Relaxed structures from a DFT study of NH3 adsorbed on Ru(0001), with a full layer of H in fcc hollows

They can include metastable forms and reference structures, such as a clean host or a free molecule. Learned potentials proposed many of the starting structures, and made any amorphous part.

A slab (H19NRu64), relaxed in r2SCAN+rVV10 with the first 32 atoms held:
84
Lattice="10.788 0 0 -5.394 9.3427 0 0 0 24" pbc="T T F"
Ru 0 1.557 5
Ru 2.697 1.557 5
Ru 5.394 1.557 5
Ru 8.091 1.557 5
Ru -1.349 3.893 5
Ru 1.349 3.893 5
Ru 4.045 3.893 5
Ru 6.743 3.893 5
Ru -2.697 6.229 5
Ru 0 6.229 5
Ru 2.697 6.229 5
Ru 5.394 6.229 5
Ru -4.045 8.564 5
Ru -1.349 8.564 5
Ru 1.349 8.564 5
Ru 4.045 8.564 5
Ru 1.349 0.779 7.126
Ru 4.045 0.779 7.126
Ru 6.743 0.779 7.126
Ru 9.44 0.779 7.126
Ru 0 3.114 7.126
Ru 2.697 3.114 7.126
Ru 5.394 3.114 7.126
Ru 8.091 3.114 7.126
Ru -1.349 5.45 7.126
Ru 1.349 5.45 7.126
Ru 4.045 5.45 7.126
Ru 6.743 5.45 7.126
Ru -2.697 7.786 7.126
Ru 0 7.786 7.126
Ru 2.697 7.786 7.126
Ru 5.394 7.786 7.126
Ru 0.006 1.553 9.233
Ru 2.702 1.553 9.223
Ru 5.399 1.555 9.242
Ru 8.095 1.551 9.223
Ru -1.344 3.889 9.229
Ru 1.355 3.889 9.229
Ru 4.052 3.891 9.223
Ru 6.744 3.892 9.222
Ru -2.693 6.227 9.233
Ru 0.005 6.227 9.229
Ru 2.704 6.226 9.233
Ru -1.347 8.563 9.222
Ru 1.356 8.564 9.223
Ru 4.055 8.559 9.249
Ru 5.399 6.232 9.252
Ru -4.046 8.558 9.252
Ru 1.367 0.789 11.338
Ru 4.05 0.774 11.331
Ru 6.753 0.773 11.332
Ru 9.438 0.786 11.335
Ru 0.008 3.118 11.331
Ru 2.704 3.111 11.331
Ru 5.4 3.113 11.331
Ru 8.093 3.11 11.327
Ru -1.336 5.443 11.332
Ru 1.35 5.442 11.331
Ru 4.046 5.429 11.338
Ru 6.757 5.432 11.333
Ru -2.674 7.783 11.333
Ru 0.005 7.787 11.327
Ru 2.69 7.784 11.335
Ru 5.399 7.783 11.44
H 0.011 0.228 12.345
H -3.857 6.898 12.338
H 3.854 6.884 12.345
H 5.406 0.001 12.368
H 1.37 2.335 12.372
H 4.06 2.328 12.367
H 6.748 2.325 12.368
H 9.434 2.337 12.364
H -2.684 4.655 12.369
H 0.008 4.667 12.376
H 2.708 4.654 12.372
H 5.401 4.709 12.39
H -1.327 7.004 12.369
H 1.345 7.012 12.364
H -2.726 9.318 12.39
H 2.737 9.32 12.392
N 5.392 7.786 13.791
H 5.39 6.834 14.14
H -4.571 8.263 14.141
H 4.566 8.264 14.135

A slab (H19NRu64), relaxed in rev-vdW-DF2 with the first 32 atoms held:
84
Lattice="10.8452 0 0 -5.4226 9.3922 0 0 0 24.1272" pbc="T T F"
Ru 0 1.565 5.027
Ru 2.711 1.565 5.027
Ru 5.423 1.565 5.027
Ru 8.134 1.565 5.027
Ru -1.356 3.914 5.027
Ru 1.356 3.914 5.027
Ru 4.066 3.914 5.027
Ru 6.779 3.914 5.027
Ru -2.711 6.262 5.027
Ru 0 6.262 5.027
Ru 2.711 6.262 5.027
Ru 5.423 6.262 5.027
Ru -4.066 8.609 5.027
Ru -1.356 8.609 5.027
Ru 1.356 8.609 5.027
Ru 4.066 8.609 5.027
Ru 1.356 0.783 7.164
Ru 4.066 0.783 7.164
Ru 6.779 0.783 7.164
Ru 9.49 0.783 7.164
Ru 0 3.131 7.164
Ru 2.711 3.131 7.164
Ru 5.423 3.131 7.164
Ru 8.134 3.131 7.164
Ru -1.356 5.479 7.164
Ru 1.356 5.479 7.164
Ru 4.066 5.479 7.164
Ru 6.779 5.479 7.164
Ru -2.711 7.827 7.164
Ru 0 7.827 7.164
Ru 2.711 7.827 7.164
Ru 5.423 7.827 7.164
Ru 0.01 1.56 9.298
Ru 2.71 1.559 9.301
Ru 5.425 1.564 9.272
Ru 8.141 1.565 9.272
Ru -1.352 3.908 9.272
Ru 1.361 3.909 9.281
Ru 4.073 3.909 9.272
Ru 6.783 3.911 9.288
Ru -2.709 6.261 9.272
Ru 0.005 6.258 9.277
Ru 2.718 6.258 9.277
Ru 5.429 6.259 9.272
Ru -4.062 8.614 9.301
Ru -1.352 8.608 9.281
Ru 1.361 8.608 9.277
Ru 4.074 8.607 9.281
Ru 4.089 0.779 11.391
Ru 6.783 0.784 11.386
Ru 9.482 0.78 11.394
Ru -0.002 3.138 11.394
Ru 2.729 3.141 11.396
Ru 5.428 3.127 11.39
Ru 8.143 3.126 11.39
Ru -1.354 5.475 11.386
Ru 1.363 5.482 11.39
Ru 4.074 5.475 11.389
Ru 6.784 5.476 11.39
Ru -2.697 7.81 11.391
Ru 0.012 7.82 11.391
Ru 2.713 7.819 11.39
Ru 5.422 7.807 11.396
Ru 1.361 0.78 11.499
H 8.129 0.002 12.433
H 6.788 2.348 12.436
H 1.366 2.572 12.416
H -2.705 4.688 12.436
H -0.004 4.7 12.433
H 2.731 4.699 12.439
H 5.435 4.689 12.435
H -1.341 7.028 12.437
H 1.363 7.04 12.442
H 4.075 7.026 12.439
H -2.529 9.288 12.409
H 5.235 9.272 12.415
H 0.023 9.388 12.437
H -1.321 2.328 12.456
H 4.044 2.327 12.454
H -4.059 7.076 12.454
N 1.35 0.785 13.877
H 0.515 1.268 14.223
H 2.182 1.268 14.229
H -4.074 9.216 14.229

A slab (H19NRu64), relaxed in vdW-DF2 with the first 32 atoms held:
84
Lattice="11.1785 0 0 -5.5893 9.6809 0 0 0 24.8688" pbc="T T F"
Ru 0 1.613 5.181
Ru 2.795 1.613 5.181
Ru 5.589 1.613 5.181
Ru 8.384 1.613 5.181
Ru -1.398 4.034 5.181
Ru 1.398 4.034 5.181
Ru 4.191 4.034 5.181
Ru 6.987 4.034 5.181
Ru -2.795 6.455 5.181
Ru 0 6.455 5.181
Ru 2.795 6.455 5.181
Ru 5.589 6.455 5.181
Ru -4.191 8.874 5.181
Ru -1.398 8.874 5.181
Ru 1.398 8.874 5.181
Ru 4.191 8.874 5.181
Ru 1.398 0.807 7.384
Ru 4.191 0.807 7.384
Ru 6.987 0.807 7.384
Ru 9.782 0.807 7.384
Ru 0 3.227 7.384
Ru 2.795 3.227 7.384
Ru 5.589 3.227 7.384
Ru 8.384 3.227 7.384
Ru -1.398 5.647 7.384
Ru 1.398 5.647 7.384
Ru 4.191 5.647 7.384
Ru 6.987 5.647 7.384
Ru -2.795 8.068 7.384
Ru 0 8.068 7.384
Ru 2.795 8.068 7.384
Ru 5.589 8.068 7.384
Ru 0.011 1.607 9.584
Ru 2.793 1.606 9.588
Ru 5.591 1.612 9.556
Ru 8.392 1.613 9.557
Ru -1.393 4.028 9.557
Ru 1.403 4.029 9.566
Ru 4.198 4.03 9.556
Ru 6.992 4.031 9.573
Ru -2.793 6.453 9.556
Ru 0.005 6.451 9.562
Ru 2.801 6.45 9.562
Ru 5.596 6.452 9.556
Ru -4.186 8.88 9.588
Ru -1.393 8.872 9.567
Ru 1.402 8.872 9.562
Ru 4.199 8.872 9.566
Ru 4.214 0.807 11.742
Ru 6.989 0.808 11.736
Ru 9.771 0.806 11.744
Ru -0.005 3.235 11.744
Ru 2.813 3.238 11.746
Ru 5.59 3.223 11.74
Ru 8.395 3.221 11.741
Ru -1.397 5.645 11.736
Ru 1.403 5.65 11.74
Ru 4.197 5.644 11.74
Ru 6.991 5.649 11.74
Ru -2.783 8.048 11.742
Ru 5.588 8.046 11.746
Ru 0.01 8.062 11.742
Ru 2.796 8.061 11.74
Ru 1.4 0.806 11.85
H 1.407 2.608 12.737
H -2.647 9.596 12.73
H 5.432 9.579 12.736
H 8.376 0.004 12.762
H -1.367 2.403 12.788
H 4.17 2.404 12.786
H 6.993 2.425 12.762
H -0.007 4.846 12.762
H 2.809 4.845 12.769
H 5.599 4.834 12.761
H 8.385 4.833 12.762
H -1.386 7.248 12.767
H 4.195 7.246 12.769
H -4.187 7.289 12.786
H 1.401 7.258 12.77
H 0.018 9.677 12.767
N 1.389 0.811 14.433
H 0.559 1.291 14.775
H 2.213 1.291 14.791
H -4.203 9.538 14.791

A slab (H19NRu64), relaxed in RPBE with the first 32 atoms held:
84
Lattice="10.939 0 0 -5.4695 9.4735 0 0 0 24.336" pbc="T T F"
Ru 0 1.579 5.07
Ru 2.735 1.579 5.07
Ru 5.47 1.579 5.07
Ru 8.204 1.579 5.07
Ru -1.368 3.947 5.07
Ru 1.368 3.947 5.07
Ru 4.102 3.947 5.07
Ru 6.837 3.947 5.07
Ru -2.735 6.316 5.07
Ru 0 6.316 5.07
Ru 2.735 6.316 5.07
Ru 5.469 6.316 5.07
Ru -4.102 8.684 5.07
Ru -1.368 8.684 5.07
Ru 1.368 8.684 5.07
Ru 4.102 8.684 5.07
Ru 1.368 0.79 7.226
Ru 4.102 0.79 7.226
Ru 6.837 0.79 7.226
Ru 9.572 0.79 7.226
Ru 0 3.158 7.226
Ru 2.735 3.158 7.226
Ru 5.469 3.158 7.226
Ru 8.204 3.158 7.226
Ru -1.368 5.526 7.226
Ru 1.368 5.526 7.226
Ru 4.102 5.526 7.226
Ru 6.837 5.526 7.226
Ru -2.735 7.895 7.226
Ru 0 7.895 7.226
Ru 2.735 7.895 7.226
Ru 5.47 7.895 7.226
Ru 0.005 1.576 9.359
Ru 2.739 1.576 9.359
Ru 5.474 1.576 9.359
Ru 8.209 1.576 9.358
Ru -1.363 3.945 9.358
Ru 1.372 3.945 9.359
Ru 4.107 3.945 9.358
Ru 6.842 3.945 9.359
Ru -2.73 6.313 9.359
Ru 0.005 6.313 9.358
Ru 2.739 6.313 9.359
Ru 5.474 6.313 9.358
Ru -4.097 8.682 9.359
Ru -1.363 8.682 9.359
Ru 1.372 8.682 9.358
Ru 4.107 8.682 9.358
Ru 1.374 0.786 11.493
Ru 4.108 0.786 11.494
Ru 6.843 0.786 11.493
Ru 9.578 0.786 11.494
Ru 0.007 3.154 11.494
Ru 2.741 3.154 11.494
Ru 5.475 3.154 11.494
Ru 8.21 3.155 11.494
Ru -1.361 5.523 11.493
Ru 1.374 5.523 11.493
Ru 4.109 5.523 11.493
Ru 6.843 5.523 11.494
Ru -2.729 7.891 11.494
Ru 0.006 7.891 11.493
Ru 2.741 7.891 11.494
Ru 5.476 7.891 11.493
H -1.359 2.363 12.521
H 1.375 2.366 12.521
H 4.109 2.364 12.521
H 6.845 2.364 12.52
H -2.727 4.732 12.52
H 0.008 4.732 12.521
H 2.743 4.733 12.52
H 5.477 4.732 12.52
H -4.095 7.101 12.521
H -1.359 7.101 12.52
H 1.376 7.101 12.52
H 4.109 7.1 12.52
H -5.463 9.469 12.52
H -2.726 9.469 12.521
H 0.008 9.469 12.52
H 2.744 9.469 12.521
H 9.935 0.304 15.738
H -0.312 1.734 16.107
N -0.292 0.737 16.332
H 10.296 0.66 17.289
